Relaxed point defects in PSnMgZn2N5 (P21)

Each is one defect in a periodic cell, named by the atoms that it adds and removes. Nearby atoms may have rearranged, and its site needn't be the most stable one. Unless it was free, the lattice is the bulk crystal's, which may come from another functional.

Al in place of one Sn atom (AlMg8N40P8Sn7Zn16, charge +1), loosely relaxed in r2SCAN+rVV10:
80
Lattice="-2.7957 5.2316 8.0905 2.7957 5.2316 -8.0905 -10.987 0 0.0016" pbc="T T T"
Sn -2.449 5.302 -7.186
N -0.528 4.673 -7.067
N -5.872 4.739 -6.987
Al -7.59 5.439 -7.03
N 1.899 4.492 -6.307
P 0.35 5.219 -5.789
N -3.526 4.62 -5.59
P -5.081 5.255 -5.598
N -0.218 4.592 -4.391
N -5.835 4.624 -4.282
Zn -2.222 5.194 -4.001
N -2.316 7.217 -3.771
Zn -7.57 5.309 -3.744
N -7.873 7.27 -3.742
Zn -4.831 5.213 -2.601
Zn 0.568 5.221 -2.631
N -4.661 2.012 -2.492
N 0.807 2.006 -2.487
P -8.605 2.642 -2.498
P -3.087 2.615 -2.496
N -3.084 4.238 -2.465
N -8.632 4.274 -2.476
N -4.669 7.26 -2.48
P -3.082 7.842 -2.464
N 0.736 7.314 -2.42
P -8.666 7.881 -2.433
N -2.374 2.022 -1.074
N -7.88 2.081 -1.088
Sn -5.893 2.675 -0.975
N -7.914 7.318 -1.042
N -2.386 7.26 -1.042
Sn -0.379 2.579 -0.884
N -0.337 4.629 -0.883
N -5.877 4.725 -0.903
Mg -2.301 5.183 -0.87
Sn -5.9 7.872 -0.935
Mg -7.865 5.219 -0.822
Sn -0.418 7.867 -0.755
N -0.719 9.788 0.155
Mg -3.168 2.581 0.829
N -10.531 2.017 0.888
N -5.163 2.118 0.853
Mg -8.578 2.573 0.871
Sn -10.548 5.159 0.936
Sn -5.096 5.247 0.919
N -10.538 7.173 0.918
N -5.146 7.291 0.865
Mg -3.191 7.82 0.855
Mg -8.645 7.867 0.904
N -3.097 4.649 1.018
N -8.546 4.635 1.083
N -2.342 1.596 2.385
P -2.361 5.214 2.414
N -2.346 6.836 2.414
N -7.841 1.643 2.498
N -11.787 4.577 2.482
N -6.272 4.634 2.504
P -7.839 5.243 2.49
N -7.84 6.861 2.456
Zn -11.534 7.786 2.546
Zn -11.554 2.526 2.587
Zn -6.069 2.603 2.647
Zn -6.071 7.809 2.608
N -3.164 4.593 3.714
N -8.624 4.634 3.8
Zn -3.206 7.826 3.933
Zn -8.702 2.625 3.989
Zn -3.207 2.56 3.959
Zn -8.698 7.826 3.966
Zn -10.509 5.226 4.112
Zn -5.059 5.224 4.114
N -5.105 7.239 4.294
N -10.64 7.266 4.28
Zn -2.049 5.308 5.147
Zn -7.66 5.198 5.49
N -5.848 4.241 5.669
N -11.479 4.284 5.671
N -8.721 4.696 7.174
Mg -10.686 5.23 7.256
Mg -5.237 5.21 7.321

Al in place of one Sn atom (AlMg18N90P18Sn17Zn36, charge -1), relaxed in r2SCAN+rVV10:
180
Lattice="8.1912 -5.2316 8.0889 -8.2892 -5.2316 8.0913 -8.1912 -10.4631 -8.0889" pbc="T T T"
Al -7.799 -10.412 -7.17
N -8.937 -11.013 -5.742
N -5.865 -11.069 -4.297
Zn -7.794 -10.488 -4.057
Zn -5.93 -7.869 -4.115
Zn -4.915 -10.502 -2.626
N -10.19 -13.69 -2.486
N -4.693 -13.689 -2.493
P -8.622 -13.069 -2.497
P -3.12 -13.077 -2.484
N -3.138 -11.455 -2.456
N -8.624 -11.449 -2.478
N -4.693 -8.459 -2.479
P -3.125 -7.849 -2.476
N -3.13 -6.226 -2.437
N -2.398 -13.652 -1.071
N -13.396 -13.643 -1.065
N -7.896 -13.639 -1.073
N -7.896 -8.414 -1.057
N -2.398 -8.434 -1.061
N -2.371 -3.173 -1.056
Sn -11.404 -13.067 -0.935
Sn -5.898 -13.058 -0.943
N -5.87 -11.004 -0.869
Mg -7.847 -10.498 -0.88
Mg -2.337 -10.523 -0.865
Sn -5.899 -7.831 -0.93
Mg -2.334 -5.254 -0.858
Sn -10.61 -15.674 0.937
Sn -5.078 -15.673 0.929
N 0.369 -13.764 0.876
N -10.616 -13.619 0.87
N -5.122 -13.619 0.865
Mg -8.64 -13.114 0.854
Mg -3.14 -13.12 0.852
Sn -10.587 -10.453 0.935
Sn 0.402 -10.47 0.934
Sn -5.088 -10.448 0.936
N -5.117 -8.393 0.877
N 0.374 -8.414 0.872
Mg -3.137 -7.887 0.862
Sn -5.086 -5.214 0.941
Sn 0.401 -5.227 0.933
N 0.372 -3.198 0.876
N -3.095 -16.262 1.046
N -8.603 -16.255 1.057
N -14.24 -16.198 1.094
N -8.587 -11.029 1.062
N -3.094 -11.036 1.064
N -3.09 -5.801 1.062
P -2.318 -15.69 2.445
N -7.854 -14.066 2.446
N -2.369 -14.065 2.446
N -2.343 -3.606 2.447
N -11.837 -16.311 2.464
N -6.3 -16.303 2.475
P -13.425 -15.687 2.459
P -7.869 -15.688 2.476
N -13.345 -14.062 2.468
N -11.786 -11.077 2.495
N -6.295 -11.076 2.49
N -0.802 -11.092 2.49
P -7.863 -10.46 2.486
P -2.367 -10.47 2.486
N -7.853 -8.838 2.458
N -2.359 -8.847 2.456
N -0.8 -5.858 2.489
N -6.295 -5.845 2.491
P -2.361 -5.226 2.483
Zn -0.563 -13.171 2.572
Zn -11.585 -13.124 2.622
Zn -6.075 -13.122 2.616
Zn -6.077 -7.888 2.626
Zn -0.582 -7.9 2.619
Zn -0.569 -2.587 2.578
N -3.12 -16.307 3.749
N -8.659 -16.302 3.771
N -8.646 -11.074 3.785
N -3.157 -11.078 3.785
N 2.339 -11.074 3.79
N -3.155 -5.841 3.777
N 2.339 -5.842 3.787
Zn -8.714 -13.101 3.973
Zn -3.212 -13.106 3.966
Zn -8.709 -7.866 3.988
Zn -3.224 -7.866 3.972
Zn 2.277 -7.869 3.974
Zn -3.209 -2.627 3.959
Zn 2.262 -2.624 3.964
Zn -10.586 -15.718 4.101
Zn -5.041 -15.716 4.105
Zn -10.562 -10.483 4.128
Zn -5.072 -10.489 4.13
Zn 0.419 -10.493 4.123
Zn -5.068 -5.246 4.133
Zn 0.418 -5.246 4.119
N -10.629 -13.69 4.315
N -5.134 -13.69 4.312
N 0.351 -13.688 4.312
N -5.139 -8.464 4.325
N 0.357 -8.461 4.32
N 0.346 -3.223 4.293
Zn -7.711 -15.757 5.476
Zn -2.208 -15.735 5.455
Zn -7.713 -10.491 5.491
Zn -2.219 -10.5 5.481
Zn 3.286 -10.498 5.481
Zn -2.231 -5.267 5.483
Zn 3.297 -5.266 5.479
N -7.49 -18.914 5.593
P -5.922 -18.306 5.6
N -5.922 -16.683 5.621
N -7.489 -13.706 5.603
N -1.998 -13.692 5.609
P -5.923 -13.084 5.611
P -0.43 -13.076 5.606
N -2.002 -8.457 5.614
N 3.513 -8.454 5.613
N -7.498 -8.45 5.627
P -5.929 -7.838 5.618
P -0.432 -7.842 5.615
P 5.086 -7.836 5.621
N -5.932 -6.22 5.637
N -0.45 -6.22 5.644
N -5.935 -11.461 5.651
N -0.444 -11.453 5.65
N 5.076 -6.214 5.659
N -5.198 -13.662 7.03
N -5.211 -8.405 7.047
N 0.297 -8.414 7.034
Sn -8.67 -18.359 7.202
N -8.655 -16.285 7.225
N -3.168 -16.241 7.213
Mg -5.151 -15.75 7.232
Sn -8.692 -13.078 7.158
Sn -3.205 -13.064 7.158
N -8.663 -11.033 7.222
N -3.182 -11.009 7.227
N 2.321 -11.007 7.225
Mg -5.159 -10.49 7.244
Mg 0.345 -10.498 7.239
Sn -8.668 -7.752 7.2
Sn -3.219 -7.817 7.162
Sn 2.295 -7.824 7.157
N -3.22 -5.762 7.223
N 2.316 -5.772 7.217
Mg 0.342 -5.259 7.227
Mg -5.234 -5.268 7.278
Mg 5.909 -5.268 7.253
Mg 5.059 -7.877 8.949
Mg -5.986 -18.403 8.96
N -2.426 -13.628 8.964
Mg -5.943 -13.127 8.952
Mg -0.449 -13.117 8.956
Sn -2.397 -10.441 9.031
N -2.425 -8.389 8.96
N 3.079 -8.391 8.96
Mg -0.451 -7.876 8.955
Mg -5.984 -7.817 8.979
N -5.892 -16.291 9.162
N -5.893 -11.051 9.16
N -0.402 -11.034 9.163
N -5.158 -14.08 10.542
N -5.171 -8.839 10.53
N 0.34 -8.837 10.539
P -5.168 -15.703 10.577
N -3.601 -11.073 10.583
P -5.173 -10.46 10.573
P 0.329 -10.458 10.582
Zn -3.385 -13.12 10.713
Zn -3.403 -7.878 10.703
Zn 2.114 -7.881 10.703
N -0.451 -11.07 11.884
Zn -0.523 -7.865 12.067
Zn -2.368 -10.478 12.218
N -2.435 -13.686 12.405
N -2.442 -8.455 12.39
N 3.063 -8.454 12.393
Zn 0.47 -10.502 13.613
N -0.386 -10.951 15.427
